Relaxed structures: In0.1875Al0.4375Ga0.375As0.8125P0.1875/In0.0625Ga0.9375As on In0.375Al0.625As(001)

Each layer is strained to the substrate's lattice, and an alloy is one quasirandom cell.

Bulk In0.1875Al0.4375Ga0.375As0.8125P0.1875, strained in its (001) plane (7 Al, 13 As, 6 Ga, 3 In and 3 P atoms), relaxed in r2SCAN+rVV10:
32
Lattice="8.235 0 0 0 8.235 0 0 0 11.1432" pbc="T T T"
Al 4.162 0 0.747
Al 4.127 4.116 0.686
In 8.229 4.122 0.693
In 8.19 8.228 0.747
As 2.173 4.126 2.16
As 6.066 4.125 2.156
As 2.159 8.227 2.184
P 6.072 8.229 2.187
Ga 6.124 2.035 3.48
Ga 2.109 2.066 3.522
Ga 6.086 6.202 3.513
Al 2.148 6.168 3.554
As 8.222 2.132 4.797
As 8.222 6.099 4.788
As 4.132 2.047 4.932
P 4.131 6.19 4.92
Ga 8.222 4.119 6.245
Ga 4.128 4.164 6.225
Al 4.165 8.188 6.273
In 8.194 8.23 6.303
As 2.077 4.125 7.627
As 6.156 4.127 7.631
As 2.179 8.226 7.701
P 6.059 8.228 7.705
Ga 6.117 2.031 8.983
Al 2.112 2.062 9.019
Al 2.107 6.172 9.035
Al 6.126 6.212 8.998
As 8.223 2.04 10.27
As 8.223 6.193 10.267
As 4.128 2.052 10.471
As 4.131 6.181 10.472

Bulk In0.0625Ga0.9375As, strained in its (001) plane (In0.0625Ga0.9375As), relaxed in r2SCAN+rVV10:
{"group": "P-4m2", "cell": {"a": 8.235, "c": 11.089}, "sites": [["As", "4j", 0, 0.25, 0.3749], ["As", "4j", 0, 0.261, 0.8679], ["As", "4k", 0.2499, 0.5, 0.1251], ["As", "4k", 0.2516, 0.5, 0.6227], ["Ga", "1b", 0.5, 0.5, 0], ["Ga", "1c", 0.5, 0.5, 0.5], ["Ga", "1d", 0, 0, 0.5], ["Ga", "2g", 0, 0.5, 0.4996], ["Ga", "2g", 0, 0.5, 0.9995], ["Ga", "8l", 0.2519, 0.252, 0.7478], ["In", "1a", 0, 0, 0]]}

A superlattice of the two layers (10 Al, 43 As, 31 Ga, 7 In and 5 P atoms), relaxed in r2SCAN:
96
Lattice="8.235 0 0 0 8.235 0 0 0 33.3517" pbc="T T T"
In 0.01 4.131 0.73
Al 4.118 4.117 0.723
Al 4.165 0.001 0.77
In 8.192 8.224 0.767
As 2.177 4.131 2.2
As 6.069 4.128 2.175
As 2.161 8.224 2.204
P 6.074 8.228 2.207
Ga 6.124 2.035 3.496
Ga 2.112 2.063 3.541
Ga 6.083 6.204 3.534
Al 2.15 6.174 3.583
As 8.223 2.13 4.812
As 8.222 6.102 4.806
P 4.132 6.193 4.944
As 4.134 2.047 4.951
Ga 4.13 4.165 6.246
Ga 8.224 4.12 6.255
Al 4.166 8.19 6.292
In 8.196 8.231 6.318
As 2.076 4.126 7.641
As 6.161 4.128 7.644
As 2.178 8.228 7.716
P 6.061 8.227 7.716
Ga 6.118 2.028 8.99
Al 2.108 2.063 9.031
Al 2.104 6.173 9.046
Al 6.128 6.213 9.006
As 8.221 2.04 10.282
As 8.221 6.195 10.276
As 4.128 2.051 10.472
As 4.132 6.183 10.473
Al 4.13 4.116 11.821
In 8.221 4.123 11.844
Al 4.16 0 11.888
In 8.191 8.228 11.899
As 2.179 4.126 13.286
As 6.054 4.123 13.304
As 2.164 8.226 13.329
P 6.064 8.227 13.33
Ga 6.114 2.027 14.623
Ga 2.113 2.075 14.652
Al 2.15 6.159 14.684
Ga 6.069 6.205 14.657
As 8.224 2.14 15.913
As 8.223 6.089 15.9
As 4.121 2.049 16.082
P 4.117 6.182 16.067
Ga 8.221 4.122 17.366
Ga 4.128 4.166 17.394
In 0 8.226 17.387
Ga 4.117 8.182 17.417
As 2.052 4.128 18.759
As 6.179 4.128 18.779
As 2.144 8.223 18.86
As 6.09 8.224 18.86
Ga 2.077 2.078 20.167
Ga 6.155 2.074 20.174
Ga 2.067 6.156 20.19
Ga 6.167 6.161 20.197
As 0 2.059 21.529
As 4.115 2.073 21.562
As 0.001 6.175 21.552
As 4.116 6.161 21.569
Ga 0.001 0.004 22.922
Ga 4.116 0.001 22.931
Ga 0 4.113 22.919
Ga 4.117 4.116 22.928
As 2.054 0.002 24.308
As 6.181 0.002 24.308
As 2.067 4.115 24.282
As 6.168 4.115 24.282
Ga 2.066 2.075 25.666
Ga 6.169 2.076 25.668
Ga 2.066 6.16 25.664
Ga 6.17 6.159 25.665
As 0.002 2.15 27.014
As 0.002 6.085 27.013
As 4.117 2.06 27.054
As 4.117 6.175 27.055
Ga 4.119 0.002 28.433
Ga 4.115 4.117 28.435
In 0.001 0 28.484
Ga 0.004 4.118 28.481
As 6.151 4.115 29.838
As 2.179 0.002 29.913
As 6.059 0.002 29.914
As 2.087 4.117 29.857
Ga 6.125 2.074 31.249
Ga 6.119 6.161 31.24
Ga 2.117 2.062 31.261
Ga 2.121 6.174 31.254
As 8.232 2.049 32.526
As 8.232 6.188 32.502
As 4.129 2.061 32.721
As 4.128 6.175 32.719
